Relaxed surfaces of SrPtZn (Pnma)

Miller indices refer to the conventional cell with roughly a = 7.3 Å, b = 4.5 Å, c = 7.7 Å. A slab's termination, or an adsorbate's site, needn't be the most stable one. Unless it was free, the lattice is the bulk crystal's, which may come from another functional.

A (101) slab (8 Pt, 8 Sr and 8 Zn atoms), relaxed in r2SCAN:
24
Lattice="4.5137 0 0 0 10.7576 0 0 0 24.1596" pbc="T T F"
Sr 3.385 9.765 7.614
Sr 1.128 4.515 7.694
Pt 1.128 7.619 8.194
Zn 3.385 2.24 8.275
Pt 1.128 1.156 8.768
Zn 3.385 6.695 8.771
Pt 3.385 4.321 9.854
Zn 1.128 9.536 9.875
Zn 1.128 3.165 10.653
Sr 3.385 1.007 11.042
Sr 1.128 6.516 11.058
Pt 3.385 8.7 11.053
Pt 1.128 2.058 13.107
Sr 3.385 4.242 13.102
Sr 1.128 9.751 13.117
Zn 3.385 7.592 13.507
Zn 3.385 1.221 14.284
Pt 1.128 6.436 14.306
Zn 1.128 4.062 15.389
Pt 3.385 9.601 15.391
Zn 1.128 8.518 15.884
Pt 3.385 3.139 15.966
Sr 1.128 0.993 16.546
Sr 3.385 6.242 16.465

A (210) slab (16 Pt, 16 Sr and 16 Zn atoms), relaxed in r2SCAN:
48
Lattice="7.763 0 0 0 11.7028 0 0 0 26.0183" pbc="T T F"
Sr 1.546 5.545 7.927
Sr 2.336 11.397 7.927
Pt 3.018 2.9 8.068
Pt 0.863 8.751 8.068
Zn 0.645 2.391 8.644
Zn 3.236 8.242 8.644
Zn 4.592 4.639 9.038
Zn 7.052 10.49 9.038
Sr 5.435 1.525 9.298
Sr 6.21 7.377 9.298
Pt 7.054 4.265 9.728
Pt 4.591 10.116 9.728
Pt 0.695 0.515 10.461
Pt 3.187 6.366 10.461
Sr 2.413 3.231 10.98
Sr 1.469 9.082 10.98
Zn 0.658 5.817 11.255
Zn 3.224 11.669 11.255
Zn 7.15 2.466 11.756
Zn 4.494 8.318 11.756
Sr 5.42 5.042 12.273
Sr 6.224 10.894 12.273
Pt 4.635 1.822 12.542
Pt 7.009 7.674 12.542
Pt 0.754 4.029 13.476
Pt 3.128 9.88 13.476
Sr 1.539 0.809 13.745
Sr 2.343 6.661 13.745
Zn 3.269 3.385 14.263
Zn 0.613 9.236 14.263
Zn 4.539 0.034 14.763
Zn 7.105 5.885 14.763
Sr 6.294 2.621 15.039
Sr 5.35 8.472 15.039
Pt 4.576 5.337 15.557
Pt 7.068 11.188 15.557
Pt 3.172 1.587 16.29
Pt 0.709 7.438 16.29
Sr 1.553 4.326 16.721
Sr 2.328 10.178 16.721
Zn 0.711 1.212 16.98
Zn 3.171 7.064 16.98
Zn 4.527 3.461 17.374
Zn 7.118 9.312 17.374
Pt 6.9 2.951 17.951
Pt 4.745 8.803 17.951
Sr 5.427 0.306 18.092
Sr 6.217 6.158 18.092

A (201) slab (16 Pt, 16 Sr and 16 Zn atoms), relaxed in r2SCAN:
48
Lattice="4.5137 0 0 0 17.2197 0 0 0 28.2262" pbc="T T F"
Zn 3.385 3.29 7.791
Sr 1.128 5.633 8.04
Pt 1.128 2.308 8.222
Sr 1.128 13.785 8.329
Zn 1.128 17.009 8.327
Pt 3.385 15.655 9.139
Pt 1.128 8.378 9.472
Sr 3.385 10.52 9.56
Zn 3.385 7.336 9.762
Sr 3.385 1.325 10.123
Pt 3.385 4.792 10.077
Zn 1.128 3.468 10.518
Zn 3.385 13.658 10.842
Pt 1.128 12.369 11.142
Sr 1.128 15.832 11.446
Zn 1.128 9.722 11.674
Sr 1.128 6.495 11.855
Pt 1.128 1.622 12.483
Pt 3.385 8.605 12.542
Sr 3.385 3.748 13.061
Zn 3.385 0.484 13.269
Sr 3.385 11.57 13.327
Pt 3.385 14.989 13.41
Zn 1.128 13.672 13.766
Zn 3.385 6.769 14.46
Pt 1.128 5.452 14.816
Sr 1.128 8.87 14.899
Zn 1.128 2.737 14.957
Sr 1.128 16.693 15.165
Pt 3.385 1.598 15.743
Pt 1.128 11.835 15.684
Sr 3.385 13.945 16.371
Zn 3.385 10.719 16.553
Sr 3.385 4.608 16.781
Pt 3.385 8.072 17.085
Zn 1.128 6.783 17.384
Zn 3.385 16.972 17.708
Sr 1.128 1.896 18.103
Pt 1.128 15.648 18.149
Zn 1.128 13.104 18.464
Sr 1.128 9.921 18.666
Pt 3.385 12.063 18.754
Pt 1.128 4.786 19.087
Zn 3.385 3.431 19.9
Sr 3.385 6.655 19.897
Pt 3.385 0.913 20.005
Sr 3.385 14.808 20.186
Zn 1.128 17.151 20.435

A (100) slab (8 Pt, 8 Sr and 8 Zn atoms), relaxed in r2SCAN:
24
Lattice="4.5137 0 0 0 7.763 0 0 0 30.1725" pbc="T T F"
Sr 1.128 5.377 7.825
Zn 1.128 0.767 8.98
Pt 3.385 6.948 9.222
Pt 1.128 3.202 9.95
Zn 3.385 4.468 10.041
Sr 3.385 1.546 11.261
Sr 1.128 6.247 11.431
Zn 1.128 3.264 12.604
Pt 3.385 4.639 12.898
Pt 1.128 0.75 13.578
Zn 3.385 7.148 13.849
Sr 3.385 2.382 15.026
Sr 1.128 5.381 15.147
Zn 1.128 0.615 16.324
Pt 3.385 7.013 16.594
Pt 1.128 3.124 17.274
Zn 3.385 4.499 17.569
Sr 3.385 1.516 18.741
Sr 1.128 6.217 18.912
Zn 1.128 3.295 20.131
Pt 3.385 4.561 20.222
Pt 1.128 0.815 20.951
Zn 3.385 6.996 21.193
Sr 3.385 2.386 22.348
